Relaxed structures: I-42m Ag2BaGeS4(100) on I222 Ag2BaSnS4(010)

1 cell of Ag2BaGeS4(100) on 1 of Ag2BaSnS4(010), with [010] along [100]; the film is strained by +1.1% and +0.5% in the plane and −0.7% along its normal. The learned potential PET-MAD placed the film on the substrate, for up to three pairs of terminations. DFT then relaxed up to 6 Å on each side of the interface, with the rest of the substrate held and the rest of the film rigid, and the same atoms of each slab alone.

The interface (28 Ag, 14 Ba, 7 Ge, 56 S and 7 Sn atoms), relaxed in r2SCAN+rVV10:
112
Lattice="6.8451 0 0 0 8.0893 0 0 0 61.44" pbc="T T F"
S 4.74 2.489 6.704
S 2.104 5.597 6.703
Sn 3.424 4.047 7.957
Ag 6.712 2.587 8.112
Ag 0.138 5.498 8.116
Ba 3.425 8.087 8.235
S 1.956 2.684 9.367
S 4.891 5.408 9.365
S 5.436 1.387 10.363
S 1.408 6.705 10.363
Sn 6.844 0.002 11.732
Ag 3.396 1.523 11.714
Ba 0 4.046 11.687
Ag 3.451 6.562 11.711
S 1.39 1.379 13.12
S 5.455 6.71 13.12
S 4.813 2.666 13.912
S 2.032 5.423 13.912
Ba 3.423 0 15.304
Ag 0 2.521 15.304
Sn 3.423 4.045 15.304
Ag 0 5.568 15.304
S 2.032 2.666 16.695
S 4.813 5.423 16.695
S 5.455 1.379 17.488
S 1.39 6.71 17.488
Sn 0 0 18.879
Ag 3.423 1.523 18.879
Ba 0 4.045 18.879
Ag 3.423 6.566 18.879
S 1.39 1.379 20.27
S 5.455 6.71 20.27
S 4.813 2.666 21.063
S 2.032 5.423 21.063
Ba 3.423 0 22.454
Ag 0 2.521 22.454
Sn 3.423 4.045 22.454
Ag 0 5.568 22.454
S 2.032 2.666 23.845
S 4.813 5.423 23.845
S 5.455 1.379 24.638
S 1.39 6.71 24.638
Sn 0 0.001 26.031
Ag 3.418 1.519 26.027
Ba -0.001 4.045 26.028
Ag 3.429 6.559 26.028
S 1.386 1.385 27.427
S 5.462 6.704 27.429
S 4.822 2.655 28.209
S 2.022 5.424 28.207
Ag 0.004 2.468 29.623
Sn 3.421 4.039 29.58
Ag 6.84 5.594 29.617
Ba 3.421 8.085 29.604
S 2.066 2.656 30.997
S 4.779 5.424 30.991
S 5.54 1.254 31.775
S 1.302 6.813 31.776
Ag 3.432 1.558 33.1
Ba 6.842 4.035 33.112
Ag 3.405 6.51 33.107
Ge 6.844 8.078 33.055
S 1.281 1.238 34.374
S 5.559 6.831 34.374
S 4.704 2.759 35.174
S 2.135 5.301 35.176
Ag 6.821 2.123 36.478
Ge 3.42 4.029 36.456
Ag 0.012 5.933 36.475
Ba 3.42 8.076 36.507
S 2.119 2.779 37.757
S 4.721 5.276 37.757
S 5.543 1.228 38.563
S 1.298 6.826 38.563
Ag 3.421 2.006 39.853
Ba 6.841 4.026 39.852
Ag 3.42 6.047 39.852
Ge 6.843 8.072 39.854
S 1.298 1.231 41.141
S 5.541 6.824 41.141
S 4.72 2.782 41.947
S 2.12 5.272 41.947
Ag 6.842 2.002 43.236
Ge 3.42 4.027 43.238
Ag 6.844 6.051 43.237
Ba 3.418 8.071 43.236
S 2.119 2.779 44.525
S 4.721 5.276 44.525
S 5.543 1.228 45.331
S 1.298 6.826 45.331
Ag 3.421 2.006 46.621
Ba 6.841 4.026 46.62
Ag 3.42 6.047 46.62
Ge 6.843 8.072 46.622
S 1.298 1.231 47.908
S 5.541 6.824 47.908
S 4.72 2.782 48.715
S 2.12 5.272 48.714
Ag 6.804 2.068 50.049
Ge 3.42 4.028 50.011
Ba 3.421 8.073 49.956
Ag 0.04 5.981 50.053
S 2.105 2.767 51.269
S 4.737 5.291 51.266
S 5.477 1.222 52.23
S 1.367 6.835 52.231
Ag 3.263 1.404 53.346
Ba 6.843 4.027 53.307
Ag 3.588 6.642 53.34
Ge 6.844 8.071 53.558
S 1.234 1.387 54.733
S 5.615 6.671 54.737

The strained slab of I-42m Ag2BaGeS4(100) alone (14 Ag, 7 Ba, 7 Ge and 28 S atoms), relaxed in r2SCAN+rVV10:
56
Lattice="6.8451 0 0 0 8.0893 0 0 0 36" pbc="T T F"
S 5.606 1.379 6.495
S 1.23 6.677 6.497
Ge 6.84 8.073 7.675
Ag 3.585 1.399 7.897
Ba 6.842 4.027 7.906
Ag 3.253 6.654 7.897
S 1.365 1.231 8.997
S 5.473 6.823 8.998
S 4.733 2.767 9.968
S 2.107 5.288 9.968
Ag 0.029 2.143 11.189
Ge 3.42 4.027 11.232
Ag 6.811 5.911 11.189
Ba 3.419 8.072 11.282
S 2.119 2.779 12.519
S 4.721 5.276 12.519
S 5.543 1.228 13.325
S 1.298 6.826 13.326
Ag 3.421 2.006 14.616
Ba 6.841 4.026 14.614
Ag 3.42 6.047 14.614
Ge 6.843 8.072 14.616
S 1.298 1.231 15.903
S 5.541 6.824 15.903
S 4.72 2.782 16.71
S 2.12 5.272 16.709
Ag 6.842 2.002 17.998
Ge 3.42 4.027 18
Ag 6.844 6.051 18
Ba 3.418 8.071 17.998
S 2.119 2.779 19.287
S 4.721 5.276 19.287
S 5.543 1.228 20.093
S 1.298 6.826 20.094
Ag 3.421 2.006 21.383
Ba 6.841 4.026 21.382
Ag 3.42 6.047 21.382
Ge 6.843 8.072 21.384
S 1.298 1.231 22.671
S 5.541 6.824 22.671
S 4.72 2.782 23.478
S 2.12 5.272 23.477
Ba 3.421 8.073 24.718
Ag 6.804 2.068 24.811
Ge 3.42 4.028 24.774
Ag 0.04 5.981 24.815
S 2.105 2.767 26.031
S 4.737 5.291 26.029
S 5.477 1.222 26.992
S 1.367 6.835 26.993
Ag 3.263 1.404 28.108
Ba 6.843 4.027 28.069
Ag 3.588 6.642 28.103
Ge 6.844 8.071 28.32
S 1.234 1.387 29.495
S 5.615 6.671 29.5
